Relaxed point defects in Pr2Ti3O8Cl2 (Pbcn)

Each is one defect in a periodic cell, named by the atoms that it adds and removes. Nearby atoms may have rearranged, and its site needn't be the most stable one. Unless it was free, the lattice is the bulk crystal's, which may come from another functional.

One interstitial O atom (Cl16O65Pr16Ti24, charge -2), loosely relaxed in r2SCAN:
121
Lattice="0 0 -10.1011 0 -11.6819 0 -14.8317 0 0" pbc="T T T"
Pr -12.376 -10.051 -9.976
Cl -8.548 -7.035 -9.953
Cl -13.749 -1.199 -10.006
Pr -9.824 -4.225 -9.938
O -1.141 -6.389 -9.764
O -6.201 -9.603 -9.687
O -1.227 -3.75 -9.712
O -6.275 -0.555 -9.717
Ti -9.822 -0.942 -9.516
Ti -12.377 -6.74 -9.379
O -3.859 -11.39 -9.216
O -3.521 -5.516 -9.224
Ti -7.428 -10.693 -8.856
O -10.739 -2.346 -8.855
O -3.26 -8.221 -8.841
O -11.485 -8.147 -8.775
Ti -0.018 -4.801 -8.825
O -4.137 -2.383 -8.839
O -11.024 -11.38 -8.463
O -11.371 -5.39 -8.427
Ti -2.412 -6.773 -8.213
Ti -5.015 -0.931 -8.228
O -8.744 -9.662 -8.128
O -13.706 -6.372 -7.859
O -13.685 -3.725 -7.932
O -8.592 -0.557 -7.938
Pr -2.379 -10.126 -7.69
Cl -6.269 -7.002 -7.691
Pr -5.02 -4.253 -7.703
Cl -1.098 -1.247 -7.637
Cl -13.753 -10.439 -7.495
Pr -12.475 -1.597 -7.47
Cl -8.547 -4.604 -7.444
Pr -9.592 -7.565 -7.262
O -6.299 -11.19 -7.219
O -1.204 -7.977 -7.184
O -1.149 -5.341 -7.239
O -6.224 -2.164 -7.236
Ti -9.896 -10.874 -7.028
Ti -12.453 -4.944 -6.922
O -3.51 -6.241 -6.699
O -3.865 -0.414 -6.707
O -4.119 -9.391 -6.358
O -10.707 -9.401 -6.324
Ti -0.017 -6.91 -6.285
O -11.637 -3.466 -6.303
O -3.279 -3.527 -6.296
Ti -7.36 -1.096 -6.263
O -11.364 -6.206 -5.919
O -10.973 -0.392 -5.929
O -7.963 -8.699 -5.818
Ti -4.949 -10.857 -5.67
Ti -2.422 -4.974 -5.679
O -8.602 -11.253 -5.481
O -13.646 -7.958 -5.394
O -8.625 -2.117 -5.372
O -13.727 -5.318 -5.333
Pr -5 -7.523 -5.194
Cl -6.227 -4.639 -5.153
Cl -1.108 -10.473 -5.113
Pr -2.424 -1.636 -5.122
Pr -12.435 -10.068 -4.944
Pr -9.905 -4.117 -4.912
Cl -13.736 -1.197 -4.949
O -6.186 -0.647 -4.829
Cl -8.702 -6.521 -4.724
O -1.144 -6.388 -4.713
O -1.224 -3.752 -4.651
Ti -7.737 -9.823 -4.556
O -5.902 -9.647 -4.499
Ti -12.425 -6.718 -4.397
Ti -9.816 -0.865 -4.371
O -3.832 -11.405 -4.178
O -3.516 -5.516 -4.169
O -11.56 -8.163 -3.784
O -3.251 -8.216 -3.785
Ti -0.013 -4.796 -3.757
O -10.755 -2.278 -3.767
O -4.136 -2.363 -3.721
O -10.923 -11.254 -3.422
O -11.375 -5.446 -3.357
Ti -5.063 -0.888 -3.164
Ti -2.41 -6.767 -3.149
O -8.75 -9.442 -3.015
O -13.664 -3.716 -2.868
O -13.718 -6.367 -2.806
O -8.651 -0.603 -2.784
Pr -2.424 -10.111 -2.611
Cl -6.324 -7.058 -2.638
Pr -5.028 -4.237 -2.637
Cl -1.072 -1.234 -2.592
Cl -13.7 -10.445 -2.416
Cl -8.577 -4.51 -2.369
Pr -12.459 -1.563 -2.389
Pr -9.867 -7.376 -2.333
O -1.152 -5.334 -2.187
O -6.261 -2.178 -2.205
O -6.227 -11.314 -2.054
O -1.197 -7.969 -2.119
Ti -9.757 -10.725 -1.925
Ti -12.456 -4.915 -1.833
O -3.848 -0.387 -1.654
O -3.525 -6.24 -1.646
Ti -7.452 -1.045 -1.379
O -4.163 -9.379 -1.26
O -10.654 -9.316 -1.223
Ti -14.815 -6.913 -1.232
O -11.59 -3.469 -1.241
O -3.28 -3.525 -1.243
O -10.934 -0.322 -0.902
O -11.329 -6.164 -0.821
Ti -5.023 -10.862 -0.636
Ti -2.425 -4.972 -0.632
O -8.533 -11.167 -0.37
O -13.599 -7.946 -0.328
O -13.723 -5.311 -0.29
O -8.631 -2.119 -0.334
Cl -1.108 -10.476 -0.092
Pr -5.024 -7.515 -0.125
Cl -6.292 -4.66 -0.097
Pr -2.404 -1.619 -0.107

One interstitial O atom (Cl16O65Pr16Ti24, charge -1, atomic moments summing to 0.8 μB), relaxed in r2SCAN:
121
Lattice="0 0 -10.1011 0 -11.6819 0 -14.8317 0 0" pbc="T T T"
Pr -12.44 -10.077 -9.983
Cl -8.531 -7.046 -9.954
Cl -13.748 -1.222 -10.008
Pr -9.807 -4.233 -9.947
O -1.128 -6.379 -9.765
O -6.208 -9.599 -9.688
O -1.208 -3.743 -9.712
O -6.282 -0.551 -9.721
Ti -9.799 -0.964 -9.489
Ti -12.413 -6.743 -9.402
O -3.863 -11.382 -9.215
O -3.512 -5.509 -9.224
Ti -7.433 -10.676 -8.851
O -11.53 -8.181 -8.823
O -3.25 -8.215 -8.833
Ti -0.01 -4.793 -8.825
O -10.719 -2.369 -8.839
O -4.142 -2.377 -8.838
O -11.033 -11.387 -8.479
O -11.323 -5.466 -8.409
Ti -2.397 -6.768 -8.219
Ti -5.016 -0.924 -8.24
O -8.722 -9.638 -8.067
O -13.692 -6.376 -7.866
O -13.641 -3.738 -7.937
O -8.603 -0.55 -7.925
Pr -2.375 -10.122 -7.679
Cl -6.266 -7.028 -7.661
Pr -5.015 -4.252 -7.7
Cl -1.108 -1.253 -7.638
Cl -13.774 -10.46 -7.496
Pr -12.468 -1.607 -7.469
Pr -9.76 -7.51 -7.373
Cl -8.541 -4.632 -7.435
O -6.308 -11.186 -7.229
O -1.197 -7.97 -7.181
O -1.128 -5.331 -7.242
O -6.228 -2.156 -7.232
Ti -9.937 -10.857 -7.044
Ti -12.432 -4.952 -6.921
O -3.491 -6.221 -6.704
O -3.884 -0.394 -6.7
O -10.8 -9.402 -6.395
O -4.109 -9.38 -6.329
Ti -0.006 -6.908 -6.287
O -11.598 -3.485 -6.306
O -3.274 -3.515 -6.292
Ti -7.348 -1.08 -6.273
O -11.316 -6.199 -5.892
O -10.956 -0.393 -5.928
O -8.253 -8.567 -5.795
Ti -4.962 -10.844 -5.679
Ti -2.404 -4.955 -5.684
O -8.593 -11.177 -5.464
O -13.632 -7.956 -5.398
O -8.629 -2.091 -5.379
O -13.697 -5.321 -5.343
Pr -4.934 -7.47 -5.186
Cl -6.23 -4.613 -5.15
Cl -1.111 -10.484 -5.109
Pr -2.423 -1.621 -5.123
Cl -13.728 -1.213 -4.956
Pr -12.462 -10.087 -4.949
Pr -9.871 -4.15 -4.915
O -6.191 -0.63 -4.83
Cl -8.544 -6.665 -4.698
O -1.122 -6.377 -4.715
O -1.203 -3.741 -4.658
O -6.033 -9.572 -4.605
Ti -7.824 -9.79 -4.495
Ti -12.415 -6.733 -4.391
Ti -9.815 -0.882 -4.367
O -3.873 -11.354 -4.168
O -3.498 -5.507 -4.171
O -11.546 -8.185 -3.798
O -3.231 -8.209 -3.778
Ti -0.001 -4.795 -3.769
O -10.74 -2.305 -3.783
O -4.135 -2.341 -3.722
O -10.937 -11.275 -3.417
O -11.338 -5.469 -3.354
Ti -5.068 -0.874 -3.166
Ti -2.394 -6.756 -3.144
O -8.716 -9.454 -2.947
O -13.641 -3.724 -2.875
O -13.698 -6.371 -2.817
O -8.658 -0.598 -2.777
Pr -2.413 -10.106 -2.604
Cl -6.256 -7.058 -2.621
Pr -5.018 -4.227 -2.634
Cl -1.072 -1.238 -2.595
Cl -13.722 -10.461 -2.422
Cl -8.551 -4.576 -2.399
Pr -12.466 -1.582 -2.399
Pr -9.906 -7.409 -2.301
O -1.131 -5.329 -2.192
O -6.267 -2.173 -2.206
O -6.234 -11.302 -2.057
O -1.189 -7.967 -2.12
Ti -9.811 -10.792 -1.882
Ti -12.44 -4.918 -1.844
O -3.851 -0.379 -1.654
O -3.502 -6.232 -1.642
Ti -7.439 -1.038 -1.373
O -4.159 -9.374 -1.253
O -10.693 -9.351 -1.229
Ti -14.817 -6.904 -1.246
O -11.565 -3.479 -1.25
O -3.272 -3.519 -1.24
O -10.94 -0.358 -0.895
O -11.325 -6.168 -0.816
Ti -5.02 -10.854 -0.638
Ti -2.416 -4.966 -0.628
O -8.554 -11.169 -0.344
O -13.612 -7.951 -0.347
O -13.705 -5.315 -0.293
O -8.627 -2.128 -0.339
Cl -1.095 -10.478 -0.085
Pr -5.018 -7.509 -0.107
Cl -6.3 -4.656 -0.089
Pr -2.399 -1.613 -0.104

One interstitial Cl atom (Cl17O64Pr16Ti24, charge +1), loosely relaxed in r2SCAN:
121
Lattice="0 0 -10.1011 0 -11.6819 0 -14.8317 0 0" pbc="T T T"
Pr -12.368 -10.121 -10.035
Cl -8.485 -7.101 -10
Pr -9.73 -4.27 -9.999
Cl -13.677 -1.262 -10.017
O -1.117 -6.368 -9.764
O -6.273 -0.561 -9.805
O -6.185 -9.602 -9.74
O -1.18 -3.741 -9.733
Ti -12.389 -6.772 -9.469
Ti -9.776 -0.932 -9.478
O -3.915 -11.388 -9.283
O -3.539 -5.442 -9.262
O -3.245 -8.145 -8.856
O -10.613 -2.396 -8.855
O -4.139 -2.388 -8.852
Ti -7.388 -10.656 -8.845
O -11.566 -8.228 -8.824
Ti -14.815 -4.786 -8.814
O -10.839 -11.348 -8.483
O -11.256 -5.528 -8.446
Ti -2.481 -6.629 -8.284
Ti -5.022 -0.957 -8.252
O -8.589 -9.599 -7.957
O -13.576 -3.765 -7.932
O -8.512 -0.562 -7.903
Pr -2.61 -10.184 -7.757
O -13.664 -6.358 -7.845
Cl -0.141 -8.919 -7.696
Cl -6.278 -7.079 -7.674
Pr -5.054 -4.248 -7.68
Cl -1.122 -1.197 -7.693
Cl -13.403 -10.79 -7.489
Pr -9.778 -7.499 -7.461
Cl -8.486 -4.669 -7.487
Pr -12.352 -1.718 -7.473
O -6.275 -11.186 -7.273
O -1.133 -5.291 -7.258
O -6.207 -2.149 -7.216
O -1.302 -7.836 -7.059
Ti -12.324 -4.995 -6.959
Ti -9.793 -10.822 -6.945
O -3.518 -6.191 -6.716
O -3.917 -0.379 -6.736
O -10.656 -9.376 -6.313
O -4.196 -9.35 -6.315
O -11.471 -3.559 -6.315
O -3.276 -3.504 -6.31
Ti -7.406 -1.082 -6.325
Ti -14.687 -6.73 -6.161
O -11.289 -6.25 -5.9
O -10.888 -0.402 -5.927
Ti -5.027 -10.819 -5.687
Ti -2.413 -4.935 -5.692
O -8.522 -11.191 -5.378
O -8.592 -2.148 -5.428
O -13.615 -7.936 -5.335
O -13.663 -5.304 -5.341
Cl -1.126 -10.518 -5.204
Pr -5.028 -7.469 -5.165
Pr -2.369 -1.609 -5.187
Cl -6.309 -4.648 -5.13
Cl -8.492 -7.097 -4.972
Cl -13.671 -1.261 -4.966
Pr -12.362 -10.118 -4.891
Pr -9.735 -4.271 -4.924
O -6.209 -9.591 -4.669
O -1.1 -6.341 -4.702
O -1.19 -3.73 -4.667
O -6.263 -0.55 -4.748
Ti -9.803 -0.941 -4.415
Ti -12.348 -6.754 -4.339
O -3.884 -11.347 -4.21
O -3.504 -5.498 -4.185
Ti -7.409 -10.661 -3.803
O -11.498 -8.208 -3.761
O -3.253 -8.197 -3.799
O -10.654 -2.385 -3.788
O -4.116 -2.374 -3.805
Ti -0.008 -4.763 -3.731
O -10.909 -11.357 -3.397
O -11.267 -5.497 -3.365
Ti -2.413 -6.759 -3.158
Ti -4.977 -0.933 -3.191
O -8.597 -9.597 -2.908
O -13.605 -3.743 -2.86
O -8.526 -0.549 -2.855
O -13.671 -6.37 -2.819
Pr -2.366 -10.103 -2.671
Cl -6.294 -7.087 -2.621
Pr -5.018 -4.256 -2.646
Cl -1.093 -1.238 -2.641
Cl -13.713 -10.492 -2.442
Pr -9.727 -7.481 -2.397
Cl -8.475 -4.669 -2.435
Pr -12.41 -1.641 -2.41
O -6.261 -11.187 -2.225
O -1.115 -5.311 -2.193
O -6.185 -2.144 -2.176
O -1.186 -7.955 -2.148
Ti -9.784 -10.825 -1.886
Ti -12.391 -4.965 -1.847
O -3.497 -6.216 -1.654
O -3.875 -0.382 -1.693
O -10.638 -9.366 -1.266
O -4.127 -9.366 -1.282
Ti -14.802 -6.917 -1.255
O -3.246 -3.506 -1.294
Ti -7.386 -1.091 -1.283
O -11.514 -3.531 -1.25
O -11.282 -6.246 -0.856
O -10.902 -0.39 -0.882
Ti -5.006 -10.813 -0.702
Ti -2.372 -4.93 -0.681
O -13.599 -7.98 -0.388
O -8.581 -2.153 -0.406
O -8.52 -11.194 -0.334
O -13.665 -5.347 -0.292
Cl -1.149 -10.562 -0.136
Pr -5.039 -7.486 -0.138
Cl -6.299 -4.65 -0.091
Pr -2.379 -1.618 -0.135

One interstitial Cl atom (Cl17O64Pr16Ti24, charge -1), loosely relaxed in r2SCAN:
121
Lattice="0 0 -10.1011 0 -11.6819 0 -14.8317 0 0" pbc="T T T"
Cl -8.544 -7.058 -9.997
Pr -9.793 -4.246 -9.974
Cl -13.683 -1.292 -9.962
Pr -12.405 -10.094 -9.906
O -6.283 -0.519 -9.791
O -6.203 -9.562 -9.734
O -1.125 -6.304 -9.744
O -1.212 -3.704 -9.748
Ti -12.446 -6.736 -9.458
Ti -9.805 -0.915 -9.434
O -3.898 -11.337 -9.259
O -3.522 -5.475 -9.232
O -3.253 -8.169 -8.865
O -4.164 -2.358 -8.862
Ti -7.415 -10.61 -8.839
O -11.579 -8.169 -8.813
Ti -0.001 -4.744 -8.839
O -10.668 -2.357 -8.816
O -10.933 -11.337 -8.419
O -11.31 -5.476 -8.447
Ti -2.386 -6.736 -8.219
Ti -5.025 -0.916 -8.245
O -8.629 -9.563 -7.944
O -13.706 -6.303 -7.934
O -13.619 -3.704 -7.931
O -8.547 -0.519 -7.887
Pr -2.425 -10.095 -7.77
Cl -6.286 -7.058 -7.683
Pr -5.037 -4.246 -7.703
Cl -1.149 -1.291 -7.719
Cl -8.507 -4.645 -7.488
Cl -13.734 -10.498 -7.433
Pr -9.833 -7.445 -7.443
Pr -12.434 -1.591 -7.432
O -6.294 -11.155 -7.273
O -1.122 -5.307 -7.254
O -1.177 -7.951 -7.207
O -6.225 -2.125 -7.221
Ti -9.833 -10.78 -6.906
Ti -12.399 -4.913 -6.936
O -3.505 -6.23 -6.711
O -3.948 -0.386 -6.731
O -10.697 -9.341 -6.291
O -4.158 -9.346 -6.343
Ti -14.794 -6.877 -6.338
O -11.535 -3.472 -6.315
O -3.296 -3.542 -6.349
Ti -7.414 -1.054 -6.323
O -11.239 -6.112 -5.899
O -10.911 -0.376 -5.907
Ti -5.013 -10.792 -5.712
O -13.348 -7.807 -5.738
Ti -2.41 -4.968 -5.697
O -8.548 -11.152 -5.363
Cl -1.364 -10.809 -5.352
O -13.68 -5.277 -5.364
O -8.602 -2.117 -5.437
Pr -5.018 -7.459 -5.178
Pr -2.457 -1.68 -5.195
Cl -6.318 -4.646 -5.144
Cl -8.517 -7.078 -4.959
Pr -12.474 -10.041 -4.856
Pr -9.783 -4.237 -4.94
Cl -13.678 -1.201 -4.924
O -6.22 -9.564 -4.69
O -1.132 -6.315 -4.733
O -1.214 -3.719 -4.692
O -6.297 -0.524 -4.745
Ti -12.402 -6.693 -4.43
Ti -9.806 -0.894 -4.404
O -3.955 -11.31 -4.178
O -3.54 -5.463 -4.193
Ti -7.415 -10.618 -3.789
Cl 0.001 -8.873 -3.785
O -11.582 -8.151 -3.759
O -3.25 -8.15 -3.819
Ti 0 -4.759 -3.787
O -10.634 -2.361 -3.781
O -4.195 -2.36 -3.796
O -10.874 -11.309 -3.4
O -11.291 -5.464 -3.385
Ti -5.024 -0.894 -3.173
Ti -2.429 -6.693 -3.148
O -8.61 -9.564 -2.888
O -13.617 -3.718 -2.885
O -13.699 -6.313 -2.845
O -8.533 -0.524 -2.832
Pr -2.358 -10.039 -2.722
Cl -1.151 -1.2 -2.651
Cl -6.314 -7.078 -2.618
Pr -5.048 -4.236 -2.638
Pr -9.814 -7.46 -2.402
Cl -8.514 -4.647 -2.432
Pr -12.371 -1.682 -2.386
O -6.282 -11.152 -2.214
Cl -13.464 -10.811 -2.224
O -1.152 -5.276 -2.214
O -6.228 -2.117 -2.141
Ti -9.817 -10.792 -1.865
Ti -12.421 -4.97 -1.879
O -1.486 -7.805 -1.838
O -3.593 -6.111 -1.678
O -3.919 -0.375 -1.671
O -4.135 -9.341 -1.286
O -3.297 -3.471 -1.261
Ti -7.417 -1.054 -1.254
O -10.673 -9.345 -1.234
Ti -0.038 -6.878 -1.238
O -11.535 -3.543 -1.227
O -11.326 -6.231 -0.866
O -10.882 -0.386 -0.846
Ti -4.997 -10.78 -0.671
Ti -2.434 -4.913 -0.641
O -13.654 -7.951 -0.371
O -8.605 -2.125 -0.356
O -8.537 -11.155 -0.305
O -13.709 -5.309 -0.324
Cl -1.095 -10.498 -0.147
Pr -4.998 -7.445 -0.133
Cl -6.325 -4.645 -0.09
Pr -2.399 -1.591 -0.142

One interstitial Cl atom (Cl17O64Pr16Ti24, charge +2, atomic moments summing to 0.9 μB), loosely relaxed in r2SCAN:
121
Lattice="0 0 -10.1011 0 -11.6819 0 -14.8317 0 0" pbc="T T T"
Pr -12.335 -10.114 -10.085
Cl -8.478 -7.093 -10.002
Pr -9.721 -4.264 -10.002
Cl -13.665 -1.226 -10.003
O -1.114 -6.377 -9.76
O -6.288 -0.566 -9.806
O -6.183 -9.609 -9.74
O -1.191 -3.754 -9.714
Ti -12.378 -6.773 -9.464
Ti -9.789 -0.94 -9.474
O -3.929 -11.413 -9.293
O -3.545 -5.456 -9.244
O -10.629 -2.395 -8.854
O -4.152 -2.405 -8.851
Ti -7.398 -10.653 -8.845
O -11.551 -8.229 -8.833
O -3.222 -8.151 -8.831
Ti -14.793 -4.794 -8.831
O -11.241 -5.524 -8.451
O -10.916 -11.352 -8.44
Ti -2.491 -6.614 -8.276
Ti -5.043 -0.977 -8.259
O -8.607 -9.599 -7.96
Cl -0.122 -8.852 -7.932
O -13.582 -3.763 -7.925
O -8.548 -0.55 -7.907
Pr -2.639 -10.221 -7.781
O -13.649 -6.346 -7.844
Cl -6.282 -7.085 -7.67
Pr -5.082 -4.253 -7.664
Cl -1.108 -1.172 -7.698
Cl -13.364 -10.694 -7.474
Pr -9.764 -7.492 -7.46
Cl -8.47 -4.671 -7.489
Pr -12.365 -1.714 -7.454
O -6.29 -11.194 -7.277
O -1.13 -5.356 -7.243
O -6.231 -2.158 -7.222
O -1.178 -7.938 -7.078
Ti -12.299 -4.986 -6.972
Ti -9.797 -10.806 -6.917
O -3.508 -6.225 -6.696
O -3.935 -0.393 -6.743
O -10.652 -9.359 -6.294
O -4.198 -9.367 -6.319
O -11.453 -3.547 -6.327
O -3.277 -3.515 -6.315
Ti -7.418 -1.082 -6.323
Ti -14.669 -6.643 -6.115
O -11.284 -6.239 -5.9
O -10.906 -0.386 -5.907
Ti -5.037 -10.831 -5.686
Ti -2.43 -4.942 -5.672
O -8.531 -11.187 -5.382
O -13.604 -7.924 -5.395
O -8.603 -2.145 -5.428
Cl -1.103 -10.482 -5.27
O -13.645 -5.272 -5.316
Pr -5.048 -7.479 -5.153
Pr -2.364 -1.611 -5.184
Cl -6.311 -4.656 -5.12
Cl -8.478 -7.087 -4.977
Cl -13.677 -1.23 -4.961
Pr -12.349 -10.107 -4.855
Pr -9.724 -4.268 -4.918
O -6.275 -0.561 -4.752
O -6.207 -9.596 -4.67
O -1.102 -6.353 -4.696
O -1.195 -3.74 -4.665
Ti -9.813 -0.945 -4.409
Ti -12.338 -6.748 -4.34
O -3.883 -11.363 -4.22
O -3.508 -5.502 -4.171
Ti -7.404 -10.665 -3.803
O -3.262 -8.208 -3.799
O -10.661 -2.387 -3.785
O -4.122 -2.388 -3.806
O -11.502 -8.2 -3.746
Ti -0.013 -4.745 -3.697
O -10.906 -11.355 -3.379
O -11.266 -5.492 -3.368
Ti -4.979 -0.949 -3.195
Ti -2.425 -6.775 -3.148
O -8.588 -9.591 -2.918
O -8.527 -0.551 -2.856
O -13.673 -6.364 -2.82
O -13.614 -3.73 -2.839
Pr -2.365 -10.119 -2.695
Cl -6.298 -7.088 -2.608
Pr -5.031 -4.265 -2.636
Cl -1.103 -1.228 -2.641
Cl -13.739 -10.49 -2.445
Pr -9.699 -7.463 -2.403
Cl -8.462 -4.663 -2.439
Pr -12.416 -1.635 -2.405
O -6.267 -11.193 -2.226
O -1.119 -5.316 -2.18
O -6.193 -2.151 -2.174
O -1.186 -7.962 -2.148
Ti -9.757 -10.818 -1.891
Ti -12.377 -4.961 -1.845
O -3.883 -0.393 -1.7
O -3.493 -6.229 -1.642
O -10.611 -9.352 -1.281
O -4.119 -9.376 -1.279
Ti -14.805 -6.923 -1.258
O -11.506 -3.526 -1.251
O -3.253 -3.516 -1.285
Ti -7.385 -1.09 -1.287
O -11.284 -6.247 -0.859
O -10.897 -0.369 -0.872
Ti -5.009 -10.82 -0.709
Ti -2.371 -4.933 -0.678
O -13.607 -7.987 -0.369
O -8.602 -2.138 -0.397
O -8.527 -11.189 -0.329
O -13.663 -5.345 -0.289
Cl -1.156 -10.582 -0.161
Pr -5.037 -7.497 -0.134
Cl -6.299 -4.66 -0.082
Pr -2.38 -1.63 -0.137

One interstitial Pr atom (Cl16O64Pr17Ti24, charge +3), relaxed in r2SCAN:
121
Lattice="0 0 -10.1011 0 -11.6819 0 -14.8317 0 0" pbc="T T T"
Pr -12.429 -10.065 -9.965
Cl -8.473 -7.086 -10.041
Pr -9.753 -4.22 -10.005
Cl -13.734 -1.149 -10.035
O -1.205 -3.678 -9.759
O -6.314 -0.547 -9.78
O -6.242 -9.591 -9.687
O -1.118 -6.311 -9.732
Ti -12.31 -6.725 -9.521
Ti -9.868 -0.903 -9.464
O -3.93 -11.341 -9.239
O -3.512 -5.456 -9.152
O -11.493 -8.163 -8.867
Ti -14.791 -4.697 -8.906
O -10.73 -2.344 -8.868
Ti -7.441 -10.674 -8.829
O -3.266 -8.179 -8.834
O -4.154 -2.371 -8.812
O -11.267 -5.443 -8.496
O -10.945 -11.314 -8.437
Ti -2.422 -6.748 -8.196
Ti -5.021 -0.933 -8.211
O -8.601 -9.573 -7.972
O -13.646 -6.312 -8.007
O -13.588 -3.69 -7.985
O -8.563 -0.535 -7.898
Pr -2.436 -10.123 -7.744
Pr -5.105 -4.243 -7.662
Cl -1.123 -1.24 -7.66
Cl -6.316 -7.095 -7.578
Pr -9.701 -7.443 -7.49
Cl -8.477 -4.621 -7.509
Pr -12.46 -1.548 -7.475
Cl -13.724 -10.434 -7.434
O -1.097 -5.269 -7.27
O -6.293 -11.179 -7.245
O -6.228 -2.132 -7.194
O -1.162 -7.922 -7.105
Ti -9.778 -10.796 -6.959
Ti -12.321 -4.852 -6.986
O -3.478 -6.263 -6.657
O -3.913 -0.388 -6.714
Ti -14.732 -6.688 -6.57
O -10.606 -9.315 -6.354
O -4.115 -9.38 -6.288
O -3.32 -3.564 -6.299
O -11.485 -3.44 -6.349
Ti -7.422 -1.065 -6.311
O -11.245 -6.15 -5.98
O -10.906 -0.339 -5.921
Ti -5.025 -10.819 -5.707
Ti -2.429 -4.97 -5.681
O -13.591 -7.878 -5.523
O -8.541 -11.164 -5.372
O -13.658 -5.269 -5.435
O -8.619 -2.123 -5.422
Cl -1.233 -10.728 -5.19
Pr -2.48 -1.69 -5.154
Pr -4.969 -7.518 -5.128
Cl -6.321 -4.671 -5.115
Pr -12.205 -10.143 -4.982
Cl -8.514 -7.06 -4.963
Pr -9.724 -4.229 -4.949
Cl -13.674 -1.195 -4.942
O -6.187 -9.593 -4.656
O -1.095 -6.332 -4.732
O -1.223 -3.747 -4.685
O -6.305 -0.549 -4.729
Ti -12.313 -6.669 -4.496
Ti -9.812 -0.93 -4.396
O -3.943 -11.385 -4.174
Pr -0.417 -8.43 -4.098
O -3.549 -5.477 -4.127
O -11.531 -8.147 -3.861
Ti -7.432 -10.631 -3.794
O -2.99 -8.183 -3.825
Ti -14.827 -4.787 -3.831
O -10.676 -2.369 -3.791
O -4.216 -2.402 -3.762
O -10.953 -11.364 -3.376
O -11.31 -5.45 -3.431
Ti -5.082 -0.952 -3.177
Ti -2.563 -6.572 -2.974
O -8.643 -9.583 -2.912
O -13.78 -6.458 -2.925
O -13.628 -3.764 -2.909
O -8.573 -0.533 -2.848
Cl -6.28 -7.105 -2.607
Pr -5.163 -4.236 -2.59
Cl -1.154 -1.21 -2.614
Cl -13.759 -10.335 -2.54
Pr -2.649 -10.248 -2.529
Pr -9.763 -7.469 -2.431
Cl -8.489 -4.651 -2.448
Pr -12.427 -1.613 -2.413
O -6.324 -11.179 -2.199
O -1.223 -5.306 -2.197
O -6.271 -2.138 -2.142
O -1.218 -7.909 -2.015
Ti -9.84 -10.786 -1.867
Ti -12.397 -4.923 -1.921
O -3.971 -0.38 -1.642
O -3.627 -6.196 -1.543
O -10.723 -9.335 -1.298
O -11.539 -3.509 -1.294
Ti -7.467 -1.061 -1.267
O -4.251 -9.349 -1.238
O -3.355 -3.494 -1.213
Ti -14.821 -6.818 -1.143
O -11.281 -6.205 -0.925
O -10.968 -0.344 -0.861
Ti -5.109 -10.823 -0.61
Ti -2.465 -4.874 -0.555
O -13.616 -7.919 -0.353
O -13.688 -5.273 -0.369
O -8.654 -2.116 -0.376
O -8.577 -11.165 -0.325
Cl -1.131 -10.469 -0.122
Pr -2.421 -1.586 -0.1
Pr -5.139 -7.485 -0.04
Cl -6.346 -4.655 -0.04
